Relaxed structures from a DFT study of these cases:
- Ga in place of one W atom 1.2 Å below the Si-terminated tetragonal WSi2(112) surface
- Ga in place of one W atom 3.1 Å below the Si-terminated tetragonal WSi2(112) surface
- Ga in place of one W atom 5.1 Å below the Si-terminated tetragonal WSi2(112) surface

They can include metastable forms, forms that only their symmetry keeps from distorting, and reference structures, such as a clean host or a free molecule. Many lattices were held, and may come from another functional. Learned potentials proposed many of the starting structures, and made any amorphous part.

A slab (1 Ga, 48 Si and 19 W atoms), relaxed in rev-vdW-DF2 with the first 20 atoms held:
68
Lattice="9.1245 0 0 -4.5622 9.0855 0 0 0 24" pbc="T T F"
Si 2.281 3.577 5.5
Si 6.843 3.577 5.5
Si -2.281 8.12 5.5
Si 2.281 8.12 5.5
Si 0 2.423 6.17
Si 4.562 2.423 6.17
Si 0 6.966 6.17
Si 4.562 6.966 6.17
W 2.281 1.302 6.821
W 6.843 1.302 6.821
W -2.281 5.844 6.821
W 2.281 5.844 6.821
Si 0 0.18 7.473
Si 4.562 0.18 7.473
Si 0 4.723 7.473
Si 4.562 4.723 7.473
Si 2.281 3.569 8.143
Si 6.843 3.569 8.143
Si -2.281 8.111 8.143
Si 2.281 8.111 8.143
W -0.006 2.436 8.818
W 4.567 2.437 8.819
W 0.003 6.985 8.809
W 4.56 6.983 8.815
Si 2.28 1.304 9.421
Si 6.841 1.297 9.42
Si -2.281 5.849 9.416
Si 2.281 5.845 9.439
Si 0.002 0.152 10.11
Si 4.56 0.16 10.108
Si 0.006 4.699 10.102
Si 4.559 4.699 10.11
W 2.279 3.562 10.764
W 6.839 3.572 10.779
W -2.281 8.12 10.769
W 2.282 8.103 10.788
Si 0.011 2.43 11.443
Si 0.003 6.985 11.433
Si 4.567 6.983 11.444
Si 4.549 2.446 11.459
Si 2.285 1.327 12.124
Si 6.832 1.301 12.102
Si -2.275 5.85 12.094
Si 2.28 5.805 12.146
W -0.009 0.151 12.748
W 4.564 0.159 12.733
W -0.006 4.699 12.711
W 4.556 4.715 12.744
Si 2.3 8.12 13.321
Si 6.846 3.543 13.358
Si 2.275 3.649 13.427
Si -2.271 8.1 13.366
Si -0.011 6.953 14.094
Si -0.014 2.415 14.18
Si 4.513 2.523 14.225
Si 4.597 6.963 14.169
W 2.278 1.259 14.674
W 6.835 1.257 14.658
W -2.243 5.787 14.657
Si -0.04 4.691 15.295
Si 9.027 0.124 15.399
Si 4.55 0.313 15.362
Si 4.544 4.801 15.417
Si 1.8 7.676 15.622
Si 6.604 3.458 15.842
Si -2.519 8.009 15.846
Si 1.802 3.324 16.069
Ga 2.646 5.577 16.931

A slab (1 Ga, 48 Si and 19 W atoms), relaxed in rev-vdW-DF2 with the first 20 atoms held:
68
Lattice="9.1245 0 0 -4.5622 9.0855 0 0 0 24" pbc="T T F"
Si 2.281 3.577 5.5
Si 6.843 3.577 5.5
Si -2.281 8.12 5.5
Si 2.281 8.12 5.5
Si 0 2.423 6.17
Si 4.562 2.423 6.17
Si 0 6.966 6.17
Si 4.562 6.966 6.17
W 2.281 1.302 6.821
W 6.843 1.302 6.821
W -2.281 5.844 6.821
W 2.281 5.844 6.821
Si 0 0.18 7.473
Si 4.562 0.18 7.473
Si 0 4.723 7.473
Si 4.562 4.723 7.473
Si 2.281 3.569 8.143
Si 6.843 3.569 8.143
Si -2.281 8.111 8.143
Si 2.281 8.111 8.143
W -0.008 2.436 8.819
W 4.569 2.439 8.82
W 0.002 6.986 8.81
W 4.561 6.983 8.812
Si 2.282 1.303 9.42
Si 6.84 1.297 9.423
Si -2.281 5.849 9.416
Si 2.281 5.848 9.44
Si 0.001 0.15 10.111
Si 4.561 0.159 10.108
Si 0.008 4.7 10.103
Si 4.557 4.701 10.111
W 2.283 3.559 10.754
W 6.838 3.572 10.785
W -2.283 8.12 10.772
W 2.282 8.106 10.784
Si 0.012 2.426 11.439
Si 0.004 6.988 11.436
Si 4.564 6.981 11.441
Si 4.552 2.447 11.464
Si 2.287 1.315 12.11
Si 6.835 1.296 12.111
Si -2.274 5.849 12.1
Si 2.279 5.809 12.167
W 4.57 0.159 12.738
W 0.001 4.692 12.706
W 4.553 4.715 12.745
W -0.009 0.144 12.761
Si 2.297 8.111 13.339
Si 6.843 3.541 13.36
Si 2.262 3.606 13.378
Si -2.256 8.099 13.372
Si 4.601 6.944 14.147
Si 0 6.957 14.096
Si -0.002 2.448 14.169
Si 4.504 2.559 14.267
W 2.272 1.279 14.664
W 6.842 1.257 14.664
W -2.226 5.775 14.661
Si 0.046 4.74 15.314
Si -0.08 0.157 15.412
Si 4.537 0.347 15.369
Si 4.568 4.808 15.42
Si 1.758 7.712 15.661
Si 6.688 3.467 15.845
Si -2.549 7.996 15.843
Si 1.478 3.02 16.317
Ga 2.42 5.442 16.639

A slab (1 Ga, 48 Si and 19 W atoms), relaxed in rev-vdW-DF2 with the first 20 atoms held:
68
Lattice="9.1245 0 0 -4.5622 9.0855 0 0 0 24" pbc="T T F"
Si 2.281 3.577 5.5
Si 6.843 3.577 5.5
Si -2.281 8.12 5.5
Si 2.281 8.12 5.5
Si 0 2.423 6.17
Si 4.562 2.423 6.17
Si 0 6.966 6.17
Si 4.562 6.966 6.17
W 2.281 1.302 6.821
W 6.843 1.302 6.821
W -2.281 5.844 6.821
W 2.281 5.844 6.821
Si 0 0.18 7.473
Si 4.562 0.18 7.473
Si 0 4.723 7.473
Si 4.562 4.723 7.473
Si 2.281 3.569 8.143
Si 6.843 3.569 8.143
Si -2.281 8.111 8.143
Si 2.281 8.111 8.143
W -0.007 2.439 8.821
W 4.57 2.438 8.812
W 0 6.982 8.812
W 4.56 6.984 8.811
Si 2.277 1.303 9.421
Si 6.845 1.3 9.429
Si -2.28 5.848 9.419
Si 2.277 5.849 9.44
Si 4.566 0.147 10.107
Si 0.002 0.157 10.102
Si 0.005 4.701 10.114
Si 4.554 4.705 10.095
W 2.277 3.558 10.759
W 6.844 3.575 10.798
W -2.272 8.122 10.768
W 2.273 8.106 10.805
Si 4.556 2.435 11.4
Si 0.004 6.977 11.439
Si 4.557 6.996 11.431
Si 0.005 2.443 11.472
Si 2.27 1.297 12.108
Si 6.859 1.293 12.11
Si -2.29 5.857 12.103
Si 2.278 5.819 12.15
W -0.023 0.141 12.726
W -0.003 4.703 12.741
W 4.553 4.706 12.695
W 4.595 0.151 12.759
Si 2.264 3.586 13.355
Si 6.85 3.575 13.407
Si -2.28 8.124 13.389
Si 2.299 8.113 13.479
Si 4.516 2.468 13.978
Si -0.036 6.932 14.082
Si 4.596 7 14.059
Si 0.104 2.565 14.406
W 2.336 1.23 14.65
W 6.8 1.332 14.696
W -2.326 5.814 14.688
Si 0.015 0.214 15.309
Si 4.452 4.807 15.311
Si 4.625 0.057 15.375
Si 0.049 4.846 15.438
Ga 2.272 6.137 15.754
Si -2.214 8.044 15.921
Si 6.795 3.557 15.986
Si 4.386 2.466 16.377
Si 2.428 8.559 16.405

A slab (1 Ga, 48 Si and 19 W atoms), relaxed in rev-vdW-DF2 with the first 20 atoms held:
68
Lattice="9.1245 0 0 -4.5622 9.0855 0 0 0 24" pbc="T T F"
Si 2.281 3.577 5.5
Si 6.843 3.577 5.5
Si -2.281 8.12 5.5
Si 2.281 8.12 5.5
Si 0 2.423 6.17
Si 4.562 2.423 6.17
Si 0 6.966 6.17
Si 4.562 6.966 6.17
W 2.281 1.302 6.821
W 6.843 1.302 6.821
W -2.281 5.844 6.821
W 2.281 5.844 6.821
Si 0 0.18 7.473
Si 4.562 0.18 7.473
Si 0 4.723 7.473
Si 4.562 4.723 7.473
Si 2.281 3.569 8.143
Si 6.843 3.569 8.143
Si -2.281 8.111 8.143
Si 2.281 8.111 8.143
W 0 2.423 8.815
W -0.001 6.978 8.839
W 4.562 6.981 8.83
W 4.562 2.45 8.865
Si 2.282 1.299 9.426
Si 6.841 1.298 9.426
Si -2.291 5.846 9.425
Si 2.291 5.847 9.426
Si 0.002 4.668 9.998
Si -0.001 0.135 10.107
Si 4.563 0.161 10.127
Si 4.562 4.71 10.128
W 2.254 3.581 10.8
W 6.872 3.583 10.8
W -2.279 8.104 10.792
W 2.279 8.106 10.792
Si 0.003 2.365 11.376
Si 4.563 2.442 11.497
Si 0 7.042 11.456
Si 4.559 7.015 11.482
Si 2.284 1.295 12.123
Si 6.844 1.295 12.122
Si -2.348 5.861 12.121
Si 2.341 5.856 12.126
Ga -0.019 4.687 12.587
W 0.004 0.185 12.745
W 4.565 4.709 12.744
W 4.564 0.144 12.752
Si 6.711 3.548 13.391
Si 2.409 3.553 13.386
Si -2.262 8.106 13.414
Si 2.263 8.105 13.417
Si 4.563 7.009 14.212
Si 4.563 2.501 14.342
Si -0.001 2.371 14.447
Si 0.002 7.145 14.474
W 2.287 1.3 14.67
W 6.837 1.299 14.667
W -2.307 5.831 14.668
W 2.314 5.83 14.671
Si -0.001 4.714 15.131
Si 0.005 0.129 15.371
Si 4.567 0.243 15.416
Si 4.564 4.761 15.398
Si 2.22 3.552 15.929
Si 6.886 3.553 15.942
Si 2.348 8.05 16.001
Si -2.321 8.052 15.994

A slab (1 Ga, 48 Si and 19 W atoms), relaxed in rev-vdW-DF2 with the first 20 atoms held:
68
Lattice="9.1245 0 0 -4.5622 9.0855 0 0 0 24" pbc="T T F"
Si 2.281 3.577 5.5
Si 6.843 3.577 5.5
Si -2.281 8.12 5.5
Si 2.281 8.12 5.5
Si 0 2.423 6.17
Si 4.562 2.423 6.17
Si 0 6.966 6.17
Si 4.562 6.966 6.17
W 2.281 1.302 6.821
W 6.843 1.302 6.821
W -2.281 5.844 6.821
W 2.281 5.844 6.821
Si 0 0.18 7.473
Si 4.562 0.18 7.473
Si 0 4.723 7.473
Si 4.562 4.723 7.473
Si 2.281 3.569 8.143
Si 6.843 3.569 8.143
Si -2.281 8.111 8.143
Si 2.281 8.111 8.143
W 0 2.43 8.795
W 4.562 2.443 8.847
W -0.001 6.979 8.83
W 4.561 6.987 8.816
Si 2.274 1.297 9.42
Si 6.849 1.298 9.418
Si -2.286 5.839 9.408
Si 2.284 5.838 9.41
Si 0 0.166 10.115
Si 4.564 0.154 10.124
Si 0.001 4.685 10.149
Si 4.562 4.719 10.118
W 2.28 3.569 10.769
W 6.843 3.569 10.766
W -2.286 8.098 10.781
W 2.285 8.1 10.781
Si 0 2.481 11.41
Si 4.561 2.443 11.486
Si -0.001 7.013 11.458
Si 4.561 6.989 11.455
Si 2.287 1.296 12.095
Si 6.835 1.297 12.093
Si -2.278 5.826 12.089
Si 2.276 5.827 12.092
W 0.001 0.209 12.734
W 4.562 0.152 12.743
W 4.564 4.724 12.735
Si 2.442 3.547 13.332
Si 6.686 3.546 13.333
Ga -0.001 4.828 13.302
Si -2.253 8.095 13.378
Si 2.255 8.096 13.381
Si -0.005 2.37 14.182
Si 4.56 6.996 14.22
Si 4.561 2.523 14.422
Si 0.001 7.156 14.501
W 2.273 1.275 14.666
W 6.85 1.277 14.659
W -2.279 5.831 14.673
W 2.282 5.834 14.669
Si -0.005 0.165 15.343
Si 4.564 0.251 15.407
Si 4.561 4.759 15.412
Si 1.753 3.519 15.732
Si 7.343 3.515 15.749
Si -2.416 8.057 15.931
Si 2.399 8.06 15.946
Si -0.011 5.172 16.214

A slab (1 Ga, 48 Si and 19 W atoms), relaxed in rev-vdW-DF2 with the first 20 atoms held:
68
Lattice="9.1245 0 0 -4.5622 9.0855 0 0 0 24" pbc="T T F"
Si 2.281 3.577 5.5
Si 6.843 3.577 5.5
Si -2.281 8.12 5.5
Si 2.281 8.12 5.5
Si 0 2.423 6.17
Si 4.562 2.423 6.17
Si 0 6.966 6.17
Si 4.562 6.966 6.17
W 2.281 1.302 6.821
W 6.843 1.302 6.821
W -2.281 5.844 6.821
W 2.281 5.844 6.821
Si 0 0.18 7.473
Si 4.562 0.18 7.473
Si 0 4.723 7.473
Si 4.562 4.723 7.473
Si 2.281 3.569 8.143
Si 6.843 3.569 8.143
Si -2.281 8.111 8.143
Si 2.281 8.111 8.143
W -0.004 2.429 8.842
W 4.565 2.429 8.842
W 0.004 6.986 8.836
W 4.558 6.986 8.836
Si 2.28 1.315 9.417
Si 6.842 1.352 9.395
Si -2.282 5.844 9.438
Si 2.282 5.807 9.362
Si 0.073 0.163 10.121
Si 4.488 0.164 10.121
Si 0.001 4.71 10.12
Si 4.56 4.71 10.119
W 2.282 3.597 10.769
W 6.841 3.559 10.788
W -2.282 8.115 10.774
Ga 2.282 8.137 10.84
Si 0 2.449 11.49
Si 4.562 2.45 11.492
Si -0.069 6.994 11.492
Si 4.633 6.993 11.492
Si 2.28 1.3 12.103
Si -2.28 5.831 12.128
Si 6.843 1.36 12.205
Si 2.281 5.808 12.165
W -0.016 0.16 12.734
W 4.577 0.161 12.734
W 0.004 4.719 12.736
W 4.559 4.721 12.738
Si 2.281 3.558 13.382
Si 6.843 3.579 13.406
Si -2.28 8.09 13.383
Si 2.277 8.131 13.517
Si -0.001 2.489 14.306
Si 4.56 2.492 14.307
Si -0.007 7.022 14.323
Si 4.562 7.021 14.321
W 2.282 1.266 14.646
W 6.844 1.305 14.712
W -2.281 5.819 14.689
W 2.281 5.824 14.682
Si -0.025 0.186 15.379
Si 4.559 0.186 15.377
Si 0.001 4.729 15.376
Si 4.543 4.726 15.378
Si 2.226 3.493 15.921
Si -2.376 8.051 15.931
Si 6.787 3.512 15.952
Si 2.191 8.044 16.032
